Relaxed point defects in CsHgSbSe3 (P21/c)

Each is one defect in a periodic cell, named by the atoms that it adds and removes. Nearby atoms may have rearranged, and its site needn't be the most stable one. Unless it was free, the lattice is the bulk crystal's, which may come from another functional.

Sb in place of one Se atom (Cs8Hg8Sb9Se23, charge -1), relaxed in r2SCAN+rVV10:
48
Lattice="-5.5916 0 -8.5623 0 -11.3319 0 -10.5283 0 8.6018" pbc="T T T"
Se -7.14 -2.645 -6.682
Sb -6.767 -0.023 -6.561
Sb -5.737 -5.728 -6.283
Sb -5.079 -8.486 -6.086
Se -8.824 -10.781 -5.044
Hg -7.376 -8.472 -4.595
Se -8.928 -6.229 -4.587
Hg -6.157 -2.826 -4.098
Se -4.82 -5.083 -3.91
Se -4.968 -0.524 -3.526
Cs -11.245 -8.679 -3.219
Cs -3.061 -8.702 -3.076
Se -8.376 -3.049 -2.384
Sb -7.871 -5.644 -2.303
Sb -7.04 -11.295 -2.03
Se -6.548 -8.723 -1.863
Cs -11.721 -2.985 -0.992
Cs -3.646 -2.995 -1.041
Se -9.921 -6.216 -0.752
Se -1.905 -6.23 -0.788
Se -2.085 -10.841 -0.392
Se -10.053 -10.816 -0.34
Hg -8.69 -8.523 -0.2
Hg -0.622 -8.54 -0.009
Hg -7.373 -2.814 0.19
Hg -15.461 -2.759 0.255
Se -6.056 -0.53 0.341
Se -14.138 -0.467 0.379
Se -6.181 -5.112 0.788
Se -14.236 -5.045 0.783
Cs -4.403 -8.324 1.044
Cs -12.336 -8.236 0.961
Se -9.577 -2.602 1.91
Sb -9.091 -0.019 2.032
Sb -8.253 -5.687 2.286
Se -7.763 -8.275 2.412
Cs -12.949 -2.677 3.279
Cs -4.87 -2.717 3.253
Se -11.197 -10.747 3.464
Se -11.327 -6.192 3.97
Hg -9.969 -8.468 4.103
Hg -8.629 -2.869 4.528
Se -7.273 -5.141 4.645
Se -7.43 -0.575 5.097
Se -10.835 -3.05 6.195
Sb -10.37 -5.646 6.355
Sb -9.523 -11.291 6.578
Se -9.03 -8.718 6.662

Sb in place of one Cs atom (Cs7Hg8Sb9Se24, charge +2), relaxed in r2SCAN+rVV10:
48
Lattice="-5.5916 0 -8.5623 0 -11.3319 0 -10.5283 0 8.6018" pbc="T T T"
Se -6.973 -2.547 -6.564
Sb -6.444 -11.31 -6.443
Sb -5.574 -5.723 -6.16
Se -5.06 -8.298 -6.105
Se -8.548 -10.749 -5.015
Se -8.786 -6.155 -4.692
Hg -7.384 -8.371 -4.573
Hg -6.071 -2.883 -3.933
Se -4.732 -5.136 -3.76
Cs -11.274 -8.471 -3.321
Se -4.972 -0.548 -3.238
Cs -3.182 -8.515 -3.074
Se -8.396 -3.038 -2.433
Sb -7.909 -5.631 -2.281
Sb -7.185 -11.242 -2.097
Se -6.64 -8.705 -1.861
Cs -11.772 -3.09 -1.133
Cs -3.61 -2.964 -0.851
Se -10.017 -6.177 -0.815
Se -1.752 -6.12 -0.659
Se -10.238 -10.743 -0.402
Se -1.795 -10.784 -0.259
Hg -8.806 -8.405 -0.22
Hg -0.616 -8.407 -0.058
Hg -7.429 -2.891 0.108
Hg -15.625 -3.191 0.257
Se -13.906 -0.467 0.336
Se -6.484 -0.418 0.514
Se -6.24 -5.139 0.746
Sb -12.333 -9.768 0.915
Cs -4.422 -8.354 1.033
Se -14.024 -5.11 0.953
Se -9.636 -2.538 1.852
Sb -8.901 -0.032 1.989
Sb -8.365 -5.663 2.193
Se -7.867 -8.273 2.357
Se -11.492 -10.609 3.248
Cs -4.847 -2.699 3.187
Cs -12.934 -2.687 3.398
Hg -10.041 -8.375 4.016
Se -11.38 -6.117 3.998
Hg -8.58 -2.857 4.426
Se -7.32 -5.136 4.54
Se -7.601 -0.412 4.79
Sb -10.287 -5.62 6.291
Se -10.725 -2.989 6.255
Sb -9.518 -11.209 6.572
Se -9.055 -8.673 6.614

Sb in place of one Hg atom (Cs8Hg7Sb9Se24, charge +3), loosely relaxed in r2SCAN+rVV10:
48
Lattice="-5.5916 0 -8.5623 0 -11.3319 0 -10.5283 0 8.6018" pbc="T T T"
Se -7.111 -2.579 -6.664
Se -5.393 -8.265 -6.258
Sb -5.841 -5.574 -6.339
Sb -6.478 -0.076 -6.189
Se -8.708 -10.809 -5.017
Se -8.79 -6.11 -4.557
Hg -7.769 -8.47 -4.353
Se -4.778 -5.22 -4.015
Hg -6.211 -2.986 -3.997
Se -5.073 -0.578 -3.692
Cs -3.214 -8.743 -3.354
Cs -11.318 -8.521 -3.19
Se -8.32 -3.05 -2.311
Sb -7.803 -5.622 -2.171
Sb -7.107 -11.315 -1.99
Se -6.529 -8.752 -1.917
Cs -3.627 -3.135 -1.07
Cs -11.695 -2.971 -0.974
Se -1.756 -6.468 -0.766
Se -9.869 -6.188 -0.669
Se -9.954 -10.85 -0.382
Se -1.948 -10.579 -0.266
Hg -8.711 -8.527 -0.211
Sb -0.558 -8.536 -0.154
Se -5.891 -0.505 0.246
Hg -15.418 -2.816 0.253
Hg -7.249 -2.764 0.268
Se -14.196 -0.48 0.416
Se -14.281 -5.153 0.745
Se -6.188 -5.094 0.914
Cs -12.441 -8.383 0.968
Cs -4.55 -8.32 1.102
Se -9.517 -2.577 1.875
Sb -9.011 -0.007 2.004
Sb -8.365 -5.676 2.204
Se -7.829 -8.24 2.429
Cs -12.892 -2.723 3.239
Cs -4.878 -2.682 3.351
Se -11.116 -10.834 3.493
Hg -10.15 -8.466 3.868
Se -11.318 -6.143 3.965
Hg -8.589 -2.736 4.404
Se -7.509 -5.161 4.731
Se -7.43 -0.481 5.18
Sb -10.005 -5.587 6.123
Se -10.783 -3.075 6.198
Sb -9.57 -0.12 6.579
Se -9.173 -8.753 6.709

Sb in place of one Hg atom (Cs8Hg7Sb9Se24, charge +1), loosely relaxed in r2SCAN+rVV10:
48
Lattice="-5.5916 0 -8.5623 0 -11.3319 0 -10.5283 0 8.6018" pbc="T T T"
Se -7.095 -2.503 -6.653
Sb -6.53 -11.304 -6.306
Sb -5.851 -5.598 -6.141
Se -5.38 -8.154 -5.79
Se -8.715 -10.774 -5.015
Se -8.89 -6.126 -4.558
Hg -7.67 -8.444 -4.311
Hg -6.204 -2.81 -3.98
Se -4.819 -5.041 -3.83
Se -4.973 -0.516 -3.492
Cs -11.258 -8.663 -3.286
Cs -3.11 -8.753 -3.19
Se -8.391 -3.006 -2.327
Sb -7.894 -5.591 -2.199
Sb -7.048 -11.274 -1.945
Se -6.537 -8.706 -1.814
Cs -11.769 -3.033 -1.022
Cs -3.598 -2.993 -1.001
Se -1.658 -6.507 -0.733
Se -9.977 -6.217 -0.733
Se -10.058 -10.856 -0.42
Se -1.843 -10.501 -0.184
Hg -8.791 -8.538 -0.231
Sb -0.155 -8.52 -0.033
Hg -15.44 -2.805 0.233
Hg -7.331 -2.773 0.242
Se -14.167 -0.462 0.257
Se -6.002 -0.497 0.382
Se -6.194 -5.096 0.79
Cs -12.53 -8.373 0.919
Se -14.322 -5.143 0.87
Cs -4.445 -8.256 1.105
Se -9.603 -2.638 1.848
Sb -9.123 -0.058 1.964
Sb -8.299 -5.726 2.209
Se -7.8 -8.299 2.332
Cs -12.953 -2.689 3.262
Cs -4.865 -2.739 3.29
Se -11.258 -10.809 3.369
Hg -10.115 -8.491 3.815
Se -11.369 -6.182 3.95
Hg -8.636 -2.911 4.405
Se -7.367 -5.222 4.627
Se -7.409 -0.652 5.002
Sb -10.155 -5.705 6.19
Se -10.812 -3.164 6.198
Se -8.986 -8.84 6.299
Sb -9.519 -0.077 6.395
